Relaxed structures from a DFT study of interstitial H in amorphous InGaZnO4

They can include metastable forms and reference structures, such as a clean host or a free molecule. Learned potentials proposed many of the starting structures, and made any amorphous part.

A periodic cell (Ga24HIn24O96Zn24, charge +1), relaxed in HSE06:
169
Lattice="12.9591 0 0 0 12.9591 0 0 0 12.9591" pbc="T T T"
O 7.562 0.435 0.158
O 3.341 5.742 0.247
Zn 1.174 10.173 0.221
O 10.424 0.626 0.253
In 5.362 6.158 0.345
Zn 11.304 9.803 0.508
In 10.266 2.657 0.58
Zn 8.785 8.272 0.782
In 12.042 6.926 0.938
O 0.455 0.953 1.145
O 9.628 4.497 1.25
O 7.674 6.775 1.182
O 2.768 9.704 1.18
Zn 11.845 12.745 1.164
O 12.641 10.963 1.31
O 6.632 2.567 1.512
O 10.504 8.328 1.526
In 2.54 4.312 1.564
In 4.346 11.036 1.595
O 3.476 12.902 1.637
O 6.061 9.608 1.666
O 8.93 11.405 1.688
Ga 7.093 0.845 1.902
O 3.975 2.92 2.03
Zn 1.633 12.648 2.14
O 5.563 5.367 2.223
O 0.823 7.04 2.222
Ga 7.328 10.829 2.316
O 0.66 3.979 2.412
O 6.158 12.288 2.434
O 10.985 2.526 2.594
Ga 5.598 3.571 2.648
In 2.274 8.382 2.656
Ga 3.664 1.332 2.84
O 11.494 5.998 2.921
Ga 7.672 6.3 2.977
O 8.457 0.948 3.133
In 12.923 2.083 3.078
O 4.127 7.695 3.073
Ga 12.551 10.906 3.241
Zn 9.812 12.47 3.222
O 11.688 12.546 3.175
In 10.19 4.327 3.291
Ga 0.383 5.591 3.259
O 1.397 11.198 3.37
O 1.928 1.267 3.512
O 2.855 5.224 3.542
Zn 10.643 7.851 3.617
O 8.161 4.643 3.657
Ga 4.584 6.01 3.822
O 4.213 10.694 3.817
In 5.516 9.005 3.864
O 7.38 10.005 3.917
O 11.888 9.39 3.988
O 5.029 1.3 4.094
O 6.333 6.952 4.1
O 8.81 7.355 4.109
O 5.369 4.108 4.445
Zn 5.144 12.324 4.433
O 1.944 8.876 4.677
Ga 2.439 10.797 4.915
In 8.038 1.011 5.091
O 0.535 5.481 5.076
O 12.939 1.742 5.152
O 9.415 12.056 5.18
O 10.868 4.067 5.347
Zn 7.174 4.455 5.28
O 3.036 12.576 5.41
Ga 1.751 1.151 5.453
Ga 7.502 7.636 5.522
Zn 8.152 10.624 5.507
In 2.423 4.738 5.585
O 11.29 7.229 5.609
O 4.037 6.274 5.736
O 6.717 12.412 5.737
In 12.879 8.935 5.798
In 4.873 2.529 5.904
O 2.768 2.701 5.878
Ga 11.847 5.49 5.924
O 7.061 2.605 6.027
O 6.014 8.764 5.962
O 0.699 10.894 6.004
Zn 11.441 2.326 6.194
In 3.011 8.045 6.33
O 7.107 6.015 6.546
O 8.648 8.918 6.493
O 9.567 1.454 6.559
O 3.447 10.099 6.652
Ga 10.236 8.004 6.919
Ga 9.928 12.561 6.879
O 1.152 7.931 7.183
O 1.39 0.373 7.287
Ga 5.343 6.013 7.323
O 11.38 9.384 7.278
O 4.752 0.988 7.439
Ga 0.153 11.893 7.384
In 3.371 12.16 7.447
O 4.839 4.192 7.486
Ga 6.309 12.773 7.498
O 11.541 12.781 7.638
Zn 8.105 2.395 7.705
O 2.111 5.109 7.682
O 12.186 5.469 7.716
In 5.355 9.454 7.822
O 4.335 7.523 8.011
O 8.726 11.698 7.99
O 12.437 2.479 8.143
O 9.626 6.859 8.197
O 5.291 11.459 8.191
Zn 8.094 5.695 8.387
Zn 8.529 9.768 8.381
Zn 1.359 1.763 8.646
Ga 3.365 4.192 8.628
In 0.829 6.538 8.64
O 7.128 0.953 8.653
O 8.381 3.846 8.851
Ga 12.169 4.096 8.887
O 6.239 6.096 9.132
Zn 11.832 9.54 9.143
O 0.069 11.071 9.104
Zn 11.61 1.016 9.249
O 6.915 9.11 9.176
O 2.994 2.519 9.252
H 2.979 9.524 9.394
O 2.669 12.199 9.383
In 4.923 1.578 9.525
Zn 8.544 12.953 9.598
O 9.856 1.432 9.805
O 12.289 7.7 9.81
O 9.885 9.29 9.841
O 3.823 9.479 9.86
O 10.81 4.416 10.105
O 0.452 4.688 10.149
In 4.089 7.294 10.106
Ga 9.384 3.174 10.227
O 3.871 5.129 10.186
In 10.329 7.027 10.169
Ga 1.054 12.063 10.277
O 0.35 0.847 10.438
Zn 5.969 4.642 10.381
O 2.03 7.077 10.374
Zn 7.061 7.625 10.378
O 5.987 2.79 10.722
O 4.979 0.053 10.832
O 8.481 6.442 10.824
In 3.79 11.351 10.95
O 8.192 11.824 11.145
Ga 9.047 10.155 11.218
Zn 0.51 7.655 11.411
In 2.193 5.098 11.535
Ga 12.041 4.828 11.629
O 5.422 7.626 11.726
O 1.799 11.334 11.765
Zn 6.391 12.441 11.914
O 8.807 3.234 11.964
O 10.794 6.199 12.191
O 7.961 9.073 12.222
In 0.649 1.951 12.293
O 11.923 3.133 12.333
O 6.576 4.868 12.292
O 10.304 10.917 12.31
Zn 6.817 2.84 12.475
O 0.388 5.878 12.503
O 5.128 10.95 12.501
O 2.085 3.319 12.602
In 8.641 5.379 12.64
Zn 6.049 9.261 12.66
O 12.839 8.703 12.815
Ga 9.138 12.32 12.936

A periodic cell (Ga24HIn24O96Zn24, charge +1), relaxed in r2SCAN:
169
Lattice="12.9591 0 0 0 12.9591 0 0 0 12.9591" pbc="T T T"
O 7.563 0.427 0.153
O 10.422 0.612 0.217
Zn 1.184 10.166 0.187
O 3.328 5.743 0.286
In 5.363 6.148 0.355
Zn 11.279 9.784 0.523
In 10.251 2.645 0.58
Zn 8.761 8.271 0.772
In 12.015 6.891 0.958
O 0.465 0.929 1.118
O 2.782 9.675 1.143
Zn 11.851 12.73 1.09
O 9.682 4.527 1.24
O 7.666 6.765 1.192
O 12.64 10.966 1.277
O 6.63 2.566 1.503
O 10.469 8.312 1.537
In 2.501 4.29 1.577
In 4.352 11.032 1.576
O 3.473 12.902 1.635
O 6.089 9.574 1.688
O 8.956 11.399 1.701
Ga 7.08 0.837 1.896
O 3.965 2.913 2.04
Zn 1.633 12.617 2.116
O 5.542 5.369 2.245
O 0.813 7.032 2.215
Ga 7.355 10.809 2.336
O 0.609 3.966 2.443
O 6.169 12.267 2.442
O 10.933 2.495 2.61
Ga 5.594 3.56 2.656
In 2.217 8.428 2.664
Ga 3.647 1.323 2.851
O 11.491 6.01 2.968
Ga 7.67 6.303 2.994
O 8.473 0.961 3.098
In 12.879 2.03 3.069
O 11.732 12.602 3.142
O 4.039 7.723 3.233
Ga 12.54 10.928 3.208
Zn 9.848 12.512 3.199
In 10.184 4.331 3.298
Ga 0.401 5.598 3.287
O 1.415 11.112 3.318
O 1.897 1.241 3.499
O 2.812 5.213 3.538
O 8.133 4.619 3.643
Zn 10.598 7.858 3.597
Ga 4.561 5.993 3.829
O 4.194 10.7 3.811
In 5.52 9.023 3.866
O 11.814 9.424 3.92
O 7.393 10.003 3.961
O 5.037 1.299 4.086
O 6.322 6.971 4.102
O 8.809 7.326 4.155
Zn 5.146 12.323 4.42
O 5.361 4.104 4.453
O 1.831 8.794 4.725
Ga 2.408 10.818 4.923
In 8.062 1.05 5.066
O 0.547 5.571 5.12
O 12.914 1.754 5.164
O 9.455 12.093 5.162
Zn 7.17 4.473 5.29
Ga 1.726 1.152 5.449
O 10.858 4.088 5.365
O 3.014 12.606 5.38
Zn 8.142 10.703 5.533
In 2.409 4.72 5.593
O 11.322 7.272 5.609
Ga 7.45 7.651 5.556
O 4.046 6.199 5.727
In 12.828 8.962 5.713
O 6.743 12.428 5.7
In 4.87 2.527 5.912
O 2.75 2.689 5.889
Ga 11.836 5.512 5.928
O 0.601 10.94 5.912
O 7.07 2.624 6.027
O 5.882 8.721 6.031
Zn 11.436 2.351 6.212
In 3.218 8.077 6.197
O 8.619 8.946 6.478
O 9.587 1.488 6.568
O 7.103 6.01 6.558
O 3.301 10.148 6.572
Ga 10.213 8.028 6.904
Ga 9.934 12.595 6.879
O 1.361 0.37 7.271
O 11.399 9.385 7.269
O 4.759 0.983 7.421
Ga 5.351 5.983 7.369
O 1.278 8.123 7.372
Ga 0.135 11.895 7.36
In 3.38 12.161 7.427
O 4.838 4.162 7.516
Ga 6.339 12.774 7.476
Zn 8.1 2.417 7.705
O 2.106 5.133 7.692
O 12.203 5.494 7.722
O 11.514 12.727 7.727
H 1.447 8.926 7.895
O 4.293 7.452 7.987
In 5.361 9.403 8.024
O 8.687 11.721 7.95
O 12.423 2.466 8.136
O 5.307 11.443 8.096
O 9.64 6.85 8.165
Zn 8.095 5.717 8.431
Zn 8.569 9.802 8.362
O 7.132 0.971 8.643
Zn 1.365 1.737 8.646
Ga 3.36 4.208 8.656
In 0.845 6.488 8.722
O 8.369 3.855 8.862
Ga 12.154 4.087 8.875
O 0.193 10.983 9.035
O 6.253 6.093 9.146
O 7.046 9.087 9.223
Zn 11.829 9.565 9.153
Zn 11.608 1.013 9.286
O 2.965 2.534 9.273
O 2.725 12.32 9.379
In 4.89 1.548 9.526
Zn 8.519 0.005 9.606
O 9.846 1.43 9.809
O 12.311 7.711 9.802
O 9.932 9.301 9.823
O 4.094 9.443 9.793
O 10.8 4.429 10.097
O 0.451 4.674 10.142
In 4.043 7.402 10.135
Ga 9.375 3.174 10.233
O 3.872 5.174 10.194
In 10.341 7.021 10.15
Ga 1.119 12.029 10.239
O 0.344 0.801 10.414
Zn 5.943 4.643 10.384
O 2.001 7.076 10.438
Zn 7.054 7.614 10.439
O 5.942 2.785 10.735
O 8.486 6.404 10.786
In 3.863 11.204 10.821
O 5.032 12.921 10.758
O 8.194 11.814 11.132
Ga 9.035 10.136 11.191
Zn 0.492 7.675 11.447
Ga 12.036 4.815 11.632
In 2.208 5.103 11.56
O 1.845 11.254 11.708
O 5.45 7.603 11.772
Zn 6.381 12.435 11.93
O 8.795 3.221 11.973
O 10.788 6.203 12.182
O 7.955 9.043 12.198
In 0.657 1.927 12.258
O 11.912 3.106 12.309
O 6.577 4.848 12.294
O 10.295 10.889 12.306
Zn 6.796 2.827 12.469
O 0.377 5.855 12.519
O 5.143 10.95 12.521
O 2.086 3.305 12.607
In 8.641 5.379 12.635
Zn 6.036 9.256 12.659
O 12.818 8.694 12.853
Ga 9.133 12.298 12.925

A periodic cell (Ga24HIn24O96Zn24, charge +1), relaxed in HSE06:
169
Lattice="12.9591 0 0 0 12.9591 0 0 0 12.9591" pbc="T T T"
O 7.54 0.428 0.156
O 10.403 0.616 0.241
Zn 1.193 10.159 0.186
O 3.334 5.727 0.269
In 5.359 6.127 0.335
Zn 11.301 9.791 0.509
In 10.268 2.646 0.57
Zn 8.771 8.262 0.766
In 12.033 6.903 0.945
O 0.458 0.941 1.125
Zn 11.846 12.741 1.111
O 9.667 4.501 1.232
O 7.688 6.754 1.196
O 2.766 9.676 1.185
O 12.653 10.972 1.276
O 6.617 2.569 1.51
O 10.488 8.311 1.516
In 2.516 4.296 1.57
In 4.334 11.029 1.584
O 6.06 9.591 1.698
O 8.917 11.408 1.702
O 3.463 12.893 1.651
Ga 7.081 0.845 1.9
O 3.957 2.91 2.031
Zn 1.623 12.628 2.14
O 5.522 5.378 2.23
O 0.815 7.038 2.217
Ga 7.321 10.824 2.34
O 0.636 3.976 2.432
O 6.154 12.287 2.446
O 10.967 2.517 2.592
Ga 5.577 3.572 2.642
In 2.22 8.415 2.686
Ga 3.644 1.326 2.849
O 11.495 6.003 2.941
Ga 7.687 6.325 2.998
O 8.459 0.965 3.117
In 12.901 2.062 3.07
O 11.701 12.573 3.139
Ga 12.533 10.922 3.201
Zn 9.819 12.494 3.208
In 10.195 4.329 3.281
Ga 0.398 5.598 3.272
O 4.035 7.737 3.27
O 1.395 11.131 3.348
O 1.899 1.255 3.501
O 2.831 5.212 3.534
Zn 10.607 7.859 3.584
O 8.167 4.656 3.651
Ga 4.567 6.003 3.829
O 4.19 10.705 3.816
In 5.511 9.034 3.885
O 11.819 9.423 3.929
O 7.365 10.024 3.963
O 5.009 1.303 4.099
O 6.325 6.978 4.092
O 8.804 7.367 4.146
O 5.367 4.104 4.439
Zn 5.154 12.327 4.413
O 1.819 8.788 4.734
Ga 2.398 10.819 4.934
In 8.056 1.044 5.077
O 0.553 5.548 5.099
O 12.923 1.754 5.151
O 9.445 12.081 5.171
O 10.877 4.087 5.345
Zn 7.171 4.466 5.272
O 2.997 12.605 5.398
Ga 1.732 1.161 5.452
Zn 8.155 10.68 5.533
In 2.42 4.731 5.583
O 11.33 7.259 5.609
Ga 7.452 7.654 5.551
O 4.04 6.215 5.728
In 12.824 8.969 5.716
O 6.74 12.449 5.708
In 4.868 2.531 5.908
O 2.757 2.705 5.876
Ga 11.853 5.503 5.919
O 7.063 2.62 6.021
O 5.902 8.726 6.034
O 0.609 10.923 5.95
Zn 11.44 2.347 6.201
In 3.207 8.078 6.206
O 7.105 6.013 6.544
O 8.635 8.929 6.486
O 9.581 1.478 6.554
O 3.296 10.137 6.565
Ga 10.223 8.003 6.905
Ga 9.934 12.591 6.877
O 1.362 0.379 7.277
O 11.409 9.353 7.275
O 4.747 0.996 7.435
Ga 5.361 5.989 7.367
O 1.283 8.113 7.376
Ga 0.14 11.907 7.371
In 3.374 12.152 7.425
O 4.833 4.177 7.502
Ga 6.309 12.791 7.47
Zn 8.09 2.403 7.704
O 2.108 5.14 7.682
O 12.215 5.486 7.711
O 11.521 12.749 7.699
H 1.448 8.916 7.89
O 4.311 7.458 7.989
In 5.373 9.4 8.026
O 8.73 11.701 7.965
O 12.425 2.475 8.146
O 5.296 11.434 8.053
O 9.647 6.85 8.185
Zn 8.108 5.695 8.4
Zn 8.584 9.784 8.371
O 7.139 0.95 8.633
Ga 3.361 4.217 8.643
Zn 1.364 1.741 8.655
In 0.844 6.482 8.716
O 8.398 3.842 8.85
Ga 12.157 4.095 8.877
O 6.278 6.076 9.136
O 0.158 11.011 9.054
O 7.047 9.08 9.217
Zn 11.825 9.56 9.155
Zn 11.615 1.011 9.279
O 2.971 2.546 9.265
O 2.716 12.291 9.367
In 4.867 1.542 9.54
Zn 8.53 12.949 9.597
O 9.855 1.42 9.817
O 12.302 7.697 9.797
O 4.114 9.442 9.795
O 9.931 9.298 9.854
O 10.812 4.414 10.102
O 0.453 4.686 10.138
In 4.03 7.411 10.13
Ga 9.389 3.164 10.228
O 3.867 5.185 10.182
In 10.335 7.031 10.166
Ga 1.118 12.031 10.245
O 0.358 0.804 10.436
Zn 5.93 4.637 10.384
O 2.002 7.073 10.423
Zn 7.046 7.597 10.427
O 5.923 2.776 10.73
O 5.025 12.9 10.736
O 8.5 6.432 10.834
In 3.853 11.194 10.818
O 8.192 11.818 11.143
Ga 9.029 10.142 11.212
Zn 0.481 7.654 11.433
Ga 12.044 4.816 11.631
In 2.209 5.102 11.551
O 1.852 11.239 11.697
O 5.435 7.592 11.77
Zn 6.366 12.417 11.928
O 8.803 3.22 11.964
O 10.809 6.197 12.182
O 7.945 9.067 12.222
In 0.66 1.933 12.273
O 11.925 3.11 12.311
O 6.582 4.843 12.289
O 10.281 10.898 12.325
Zn 6.806 2.82 12.46
O 0.387 5.855 12.513
O 5.115 10.945 12.525
O 2.081 3.312 12.597
In 8.641 5.366 12.641
Zn 6.024 9.253 12.666
O 12.829 8.692 12.839
Ga 9.116 12.307 12.934

A periodic cell (Ga24HIn24O96Zn24, charge +1), relaxed in r2SCAN:
169
Lattice="12.9591 0 0 0 12.9591 0 0 0 12.9591" pbc="T T T"
O 7.57 0.448 0.111
O 10.436 0.631 0.203
Zn 1.206 10.185 0.191
O 3.316 5.756 0.275
In 5.347 6.153 0.354
Zn 11.302 9.785 0.468
In 10.245 2.659 0.59
Zn 8.802 8.248 0.784
In 12.036 6.909 0.962
O 0.459 0.937 1.126
Zn 11.85 12.729 1.089
O 7.654 6.781 1.203
O 2.796 9.745 1.207
O 9.639 4.525 1.267
O 12.642 10.959 1.27
In 4.391 11.073 1.432
O 6.617 2.573 1.493
O 10.505 8.337 1.537
In 2.505 4.295 1.565
O 8.961 11.43 1.647
O 6.044 9.621 1.663
O 3.467 12.862 1.732
Ga 7.102 0.855 1.851
O 3.951 2.9 2.052
O 5.528 5.36 2.24
O 0.817 7.054 2.235
Zn 1.598 12.635 2.154
Ga 7.378 10.815 2.271
O 0.599 3.978 2.399
O 6.175 12.272 2.389
O 10.915 2.494 2.621
Ga 5.581 3.557 2.658
In 2.237 8.434 2.684
Ga 3.619 1.332 2.9
O 11.491 6.008 2.956
Ga 7.668 6.255 2.985
O 8.457 0.944 3.09
In 12.869 2.064 3.066
O 4.092 7.728 3.14
O 11.709 12.574 3.123
Ga 12.479 10.883 3.194
Zn 9.835 12.506 3.187
In 10.182 4.337 3.314
Ga 0.403 5.595 3.277
O 1.348 11.148 3.344
O 1.867 1.28 3.502
O 2.79 5.227 3.534
O 8.118 4.577 3.646
Zn 10.606 7.841 3.616
Ga 4.535 6 3.827
In 5.651 8.922 3.794
O 7.491 9.985 3.871
O 11.812 9.392 3.976
O 5.03 1.31 4.101
O 6.33 6.906 4.12
O 8.803 7.294 4.135
O 4.48 10.694 4.115
Zn 5.399 12.396 4.331
O 5.339 4.105 4.455
O 1.817 8.889 4.691
Ga 2.079 10.876 5.042
In 8.121 1.104 5.066
O 0.511 5.487 5.102
H 4.23 10.479 5.075
O 12.877 1.765 5.163
O 9.5 12.082 5.155
Zn 7.153 4.472 5.292
O 10.82 4.072 5.381
O 2.854 12.603 5.373
Ga 1.672 1.177 5.471
Zn 8.224 10.647 5.476
In 2.397 4.735 5.611
O 11.268 7.225 5.615
Ga 7.496 7.622 5.569
O 4.006 6.251 5.714
O 6.845 12.454 5.694
In 12.804 8.877 5.803
In 4.859 2.54 5.92
O 2.739 2.692 5.883
Ga 11.823 5.484 5.944
O 7.067 2.632 6.033
O 6.003 8.759 5.994
O 0.451 10.93 6.004
Zn 11.429 2.359 6.252
In 3.021 8.082 6.305
O 3.358 10.2 6.411
O 8.66 8.929 6.468
O 9.581 1.491 6.588
O 7.098 5.998 6.563
Ga 10.214 7.982 6.942
Ga 9.93 12.587 6.878
O 1.155 7.958 7.186
O 1.322 0.388 7.314
Ga 5.322 6.001 7.324
O 11.348 9.365 7.323
O 4.779 0.964 7.387
In 3.385 12.189 7.389
O 4.831 4.176 7.499
Ga 0.1 11.919 7.462
Ga 6.377 12.747 7.46
Zn 8.084 2.422 7.717
O 2.086 5.088 7.709
O 12.175 5.485 7.735
O 11.48 12.769 7.757
O 4.304 7.485 7.955
In 5.443 9.374 7.987
O 5.309 11.418 8.026
O 8.677 11.725 7.951
O 12.415 2.476 8.164
O 9.612 6.82 8.194
Zn 8.067 5.7 8.431
Zn 8.639 9.798 8.355
O 7.126 0.961 8.644
In 0.841 6.558 8.645
Zn 1.357 1.761 8.675
Ga 3.36 4.201 8.659
O 8.352 3.85 8.882
Ga 12.167 4.104 8.902
O 6.228 6.11 9.133
O 0.099 11.054 9.14
O 7.102 9.097 9.221
Zn 11.88 9.523 9.174
Zn 11.614 1.026 9.328
O 2.995 2.516 9.261
O 2.712 12.26 9.338
In 4.927 1.561 9.49
Zn 8.548 0.012 9.588
O 9.848 1.442 9.839
O 12.3 7.682 9.828
O 9.946 9.274 9.844
O 4.185 9.427 9.769
O 10.796 4.443 10.117
In 4.045 7.395 10.106
Ga 9.376 3.187 10.246
O 0.451 4.661 10.175
O 3.881 5.168 10.19
In 10.332 7.004 10.168
Ga 1.136 12.045 10.281
O 0.37 0.824 10.443
Zn 5.934 4.657 10.386
O 2.008 7.067 10.409
Zn 7.05 7.603 10.406
O 5.957 2.794 10.718
In 3.892 11.19 10.747
O 5.032 12.925 10.713
O 8.472 6.407 10.812
O 8.216 11.816 11.114
Ga 9.054 10.129 11.19
Zn 0.512 7.667 11.434
In 2.2 5.111 11.54
Ga 12.041 4.828 11.647
O 1.911 11.274 11.731
O 5.454 7.596 11.76
Zn 6.415 12.46 11.849
O 8.791 3.232 11.985
O 10.783 6.205 12.211
O 7.985 9.071 12.245
In 0.656 1.953 12.276
O 11.91 3.126 12.338
O 6.564 4.852 12.298
O 10.327 10.912 12.272
O 5.196 10.95 12.44
Zn 6.796 2.838 12.456
O 0.384 5.869 12.532
O 2.105 3.312 12.601
In 8.63 5.382 12.648
Zn 6.063 9.242 12.61
O 12.864 8.706 12.843
Ga 9.155 12.32 12.878

A periodic cell (Ga24HIn24O96Zn24, charge +1), relaxed in HSE06:
169
Lattice="12.9591 0 0 0 12.9591 0 0 0 12.9591" pbc="T T T"
O 7.548 0.453 0.112
O 10.418 0.635 0.229
Zn 1.213 10.176 0.189
O 3.322 5.736 0.254
In 5.342 6.129 0.33
Zn 11.324 9.79 0.46
In 10.267 2.66 0.58
Zn 8.812 8.239 0.779
In 12.056 6.919 0.95
O 0.454 0.945 1.133
Zn 11.845 12.736 1.112
O 7.681 6.766 1.206
O 2.782 9.752 1.242
O 9.637 4.501 1.258
O 12.656 10.961 1.274
In 4.374 11.074 1.426
O 6.605 2.577 1.501
O 10.525 8.332 1.518
In 2.518 4.3 1.553
O 6.013 9.639 1.674
O 8.922 11.443 1.65
O 3.457 12.854 1.741
Ga 7.103 0.864 1.855
O 3.942 2.896 2.042
O 5.5 5.37 2.222
O 0.824 7.065 2.237
Zn 1.59 12.641 2.178
Ga 7.345 10.829 2.273
O 0.627 3.989 2.39
O 6.162 12.292 2.388
O 10.953 2.514 2.603
Ga 5.56 3.571 2.641
In 2.238 8.434 2.707
Ga 3.617 1.332 2.895
O 11.503 6.002 2.935
Ga 7.693 6.282 2.991
O 8.444 0.954 3.108
In 12.894 2.096 3.066
O 11.677 12.541 3.122
O 4.084 7.748 3.176
Ga 12.472 10.873 3.194
Zn 9.807 12.492 3.197
In 10.2 4.334 3.297
Ga 0.413 5.6 3.265
O 1.327 11.161 3.373
O 1.871 1.289 3.503
O 2.803 5.228 3.528
Zn 10.623 7.835 3.608
O 8.159 4.618 3.654
Ga 4.536 6.013 3.822
In 5.642 8.934 3.813
O 7.465 10.005 3.871
O 11.817 9.388 3.991
O 5.002 1.31 4.114
O 6.333 6.916 4.104
O 8.801 7.338 4.131
O 4.482 10.702 4.13
Zn 5.412 12.399 4.33
O 5.344 4.105 4.438
O 1.804 8.887 4.699
In 8.111 1.107 5.075
O 12.887 1.766 5.15
O 0.523 5.472 5.084
H 4.217 10.492 5.078
Ga 2.059 10.873 5.06
O 9.494 12.064 5.165
Zn 7.151 4.467 5.27
O 10.844 4.069 5.36
O 2.829 12.6 5.394
Ga 1.678 1.187 5.474
Zn 8.27 10.601 5.463
In 2.408 4.747 5.603
O 11.274 7.208 5.619
Ga 7.495 7.622 5.566
O 4.001 6.266 5.713
O 6.841 12.49 5.702
In 12.8 8.877 5.815
In 4.856 2.544 5.913
O 2.746 2.708 5.869
Ga 11.844 5.473 5.934
O 7.059 2.634 6.03
O 6.015 8.756 5.999
O 0.45 10.914 6.041
Zn 11.435 2.352 6.242
In 3.016 8.087 6.31
O 3.341 10.194 6.407
O 7.098 5.999 6.548
O 8.672 8.905 6.48
O 9.573 1.482 6.572
Ga 10.222 7.95 6.948
Ga 9.927 12.584 6.876
O 1.156 7.942 7.177
O 1.322 0.399 7.323
Ga 5.328 6.008 7.321
O 11.348 9.332 7.332
O 4.762 0.977 7.401
In 3.377 12.183 7.387
O 4.824 4.191 7.483
Ga 0.101 11.935 7.471
Ga 6.342 12.767 7.451
Zn 8.073 2.407 7.718
O 2.089 5.094 7.699
O 12.187 5.476 7.724
O 11.487 12.797 7.727
O 4.318 7.49 7.957
In 5.455 9.374 7.989
O 5.297 11.41 7.979
O 8.723 11.706 7.97
O 12.417 2.486 8.176
O 9.616 6.816 8.22
Zn 8.078 5.675 8.398
Zn 8.653 9.783 8.367
O 7.126 0.942 8.637
Ga 3.362 4.21 8.646
In 0.839 6.555 8.636
Zn 1.355 1.766 8.688
O 8.377 3.836 8.873
Ga 12.168 4.112 8.905
O 6.252 6.091 9.122
O 7.101 9.087 9.214
Zn 11.872 9.523 9.179
O 0.066 11.081 9.153
Zn 11.617 1.026 9.32
O 3.001 2.529 9.255
O 2.701 12.229 9.326
In 4.905 1.554 9.505
Zn 8.555 12.956 9.58
O 9.853 1.433 9.846
O 12.292 7.672 9.819
O 4.203 9.426 9.771
O 9.942 9.273 9.877
O 10.805 4.429 10.122
In 4.031 7.406 10.1
Ga 9.389 3.178 10.244
O 0.452 4.673 10.172
O 3.877 5.181 10.177
In 10.328 7.014 10.188
Ga 1.133 12.044 10.283
Zn 5.923 4.649 10.385
O 2.008 7.064 10.391
Zn 7.042 7.582 10.389
O 0.384 0.825 10.463
O 5.939 2.784 10.715
In 3.88 11.18 10.742
O 5.028 12.901 10.689
O 8.487 6.445 10.868
O 8.216 11.82 11.127
Ga 9.051 10.137 11.215
Zn 0.501 7.644 11.419
In 2.201 5.106 11.528
Ga 12.051 4.827 11.646
O 1.915 11.256 11.716
O 5.439 7.586 11.757
Zn 6.404 12.441 11.847
O 8.801 3.231 11.978
O 10.807 6.198 12.21
In 0.66 1.954 12.291
O 11.925 3.126 12.337
O 6.571 4.845 12.292
O 7.977 9.104 12.278
O 10.316 10.922 12.294
Zn 6.807 2.829 12.449
O 5.169 10.943 12.44
O 0.397 5.866 12.528
O 2.099 3.316 12.589
Zn 6.053 9.237 12.617
In 8.632 5.367 12.656
O 12.873 8.703 12.826
Ga 9.14 12.33 12.889
